Relaxed surfaces of ZnBe2Te3 (Cmc21)

Miller indices refer to the conventional cell with roughly a = 12.3 Å, b = 7.1 Å, c = 6.7 Å. A slab's termination, or an adsorbate's site, needn't be the most stable one. Unless it was free, the lattice is the bulk crystal's, which may come from another functional.

A (110) slab (8 Be, 12 Te and 4 Zn atoms), relaxed in r2SCAN:
24
Lattice="6.7459 0 0 0 7.0875 0 0 0 24.5007" pbc="T T F"
Te 0.943 6.706 7.023
Te 4.071 4.106 7.082
Zn 6.53 4.514 7.66
Be 3.158 6.202 7.664
Be 0.07 0.571 9.09
Te 4.329 0.666 9.054
Be 3.423 2.965 9.144
Te 0.947 2.864 9.31
Te 0.781 6.425 11.107
Te 4.323 3.997 11.201
Zn 3.418 6.481 11.209
Be 0.051 4.083 11.252
Be 3.424 3.005 13.249
Zn 0.045 0.607 13.292
Te 0.95 3.091 13.3
Te 4.154 0.662 13.394
Te 4.32 4.224 15.191
Be 0.05 4.123 15.357
Te 0.956 6.422 15.447
Be 3.443 6.516 15.41
Be 6.531 0.885 16.837
Zn 3.157 2.574 16.84
Te 0.699 2.982 17.418
Te 4.316 0.382 17.478

A (100) slab (8 Be, 12 Te and 4 Zn atoms), relaxed in r2SCAN with the first 8 atoms held:
24
Lattice="6.7459 0 0 0 7.091 0 0 0 24.455" pbc="T T F"
Te 0.731 2.228 11.188
Zn 3.363 2.327 11.188
Zn 6.736 4.764 11.188
Te 4.104 4.863 11.188
Be 0 1.159 13.267
Be 3.373 5.932 13.267
Te 4.277 1.118 13.352
Te 0.904 5.973 13.352
Te 0.887 2.375 7.113
Te 4.26 4.716 7.113
Be 3.16 2.71 7.675
Be 6.533 4.381 7.675
Te 4.281 1.096 9.02
Te 0.908 5.995 9.02
Be 0.012 1.2 9.065
Be 3.385 5.891 9.065
Te 0.903 2.437 15.164
Te 4.276 4.654 15.164
Be 3.39 2.349 15.31
Be 0.017 4.742 15.31
Zn 6.444 0.844 16.845
Zn 3.071 6.247 16.845
Te 4.038 1.442 17.483
Te 0.665 5.649 17.483

A (010) slab (12 Be, 18 Te and 6 Zn atoms), relaxed in r2SCAN:
36
Lattice="6.7459 0 0 0 12.2738 0 0 0 22.6603" pbc="T T F"
Te 4.271 2.184 6.995
Te 4.271 10.09 6.995
Te 4.02 6.137 7.128
Be 6.455 2.05 7.751
Zn 6.445 6.137 7.784
Be 6.455 10.224 7.751
Te 0.82 0 8.216
Zn 3.533 0 8.234
Be 3.498 4.075 8.332
Be 3.498 8.199 8.332
Te 0.966 3.966 8.441
Te 0.966 8.308 8.441
Te 4.333 3.98 10.661
Te 4.333 8.293 10.661
Zn 0.05 0 10.804
Te 4.16 0 10.835
Be 0.058 4.062 10.758
Be 0.058 8.212 10.758
Te 0.787 6.137 11.825
Be 3.431 2.075 11.902
Zn 3.423 6.137 11.856
Be 3.431 10.199 11.902
Te 0.96 2.157 11.999
Te 0.96 10.117 11.999
Te 4.339 2.171 14.22
Te 4.339 10.103 14.22
Be 0.125 2.062 14.329
Be 0.125 10.212 14.329
Zn 0.16 6.137 14.426
Te 4.193 6.137 14.445
Zn 3.072 0 14.876
Be 3.082 4.087 14.909
Be 3.082 8.187 14.909
Te 0.647 0 15.532
Te 0.898 3.953 15.666
Te 0.898 8.321 15.666

A (310) slab (12 Be, 18 Te and 6 Zn atoms), relaxed in r2SCAN:
36
Lattice="6.7459 0 0 0 12.2799 0 0 0 22.6691" pbc="T T F"
Te 0.642 4.977 6.926
Te 0.9 9.329 6.999
Te 0.903 1.021 7.207
Zn 3.019 5.083 7.725
Be 3.137 0.99 7.833
Be 3.084 9.281 7.766
Te 4.343 11.255 8.227
Be 0.124 3.043 8.33
Zn 0.149 7.172 8.284
Be 0.133 11.254 8.287
Te 4.338 2.959 8.451
Te 4.19 7.283 8.45
Te 0.96 3.191 10.658
Te 0.787 11.136 10.664
Be 3.43 3.115 10.765
Te 0.959 7.154 10.839
Be 3.432 7.159 10.814
Zn 3.42 11.223 10.77
Te 4.332 5.126 11.83
Zn 0.047 1.057 11.899
Be 0.059 5.121 11.855
Be 0.057 9.165 11.904
Te 4.16 1.144 12.005
Te 4.333 9.089 12.011
Te 0.817 4.997 14.219
Te 0.965 9.321 14.219
Be 3.497 9.237 14.34
Te 0.97 1.025 14.442
Be 3.506 1.026 14.382
Zn 3.522 5.108 14.385
Be 6.51 11.29 14.837
Be 6.456 2.999 14.903
Zn 6.392 7.197 14.945
Te 4.276 11.259 15.462
Te 4.273 2.951 15.67
Te 4.015 7.303 15.743
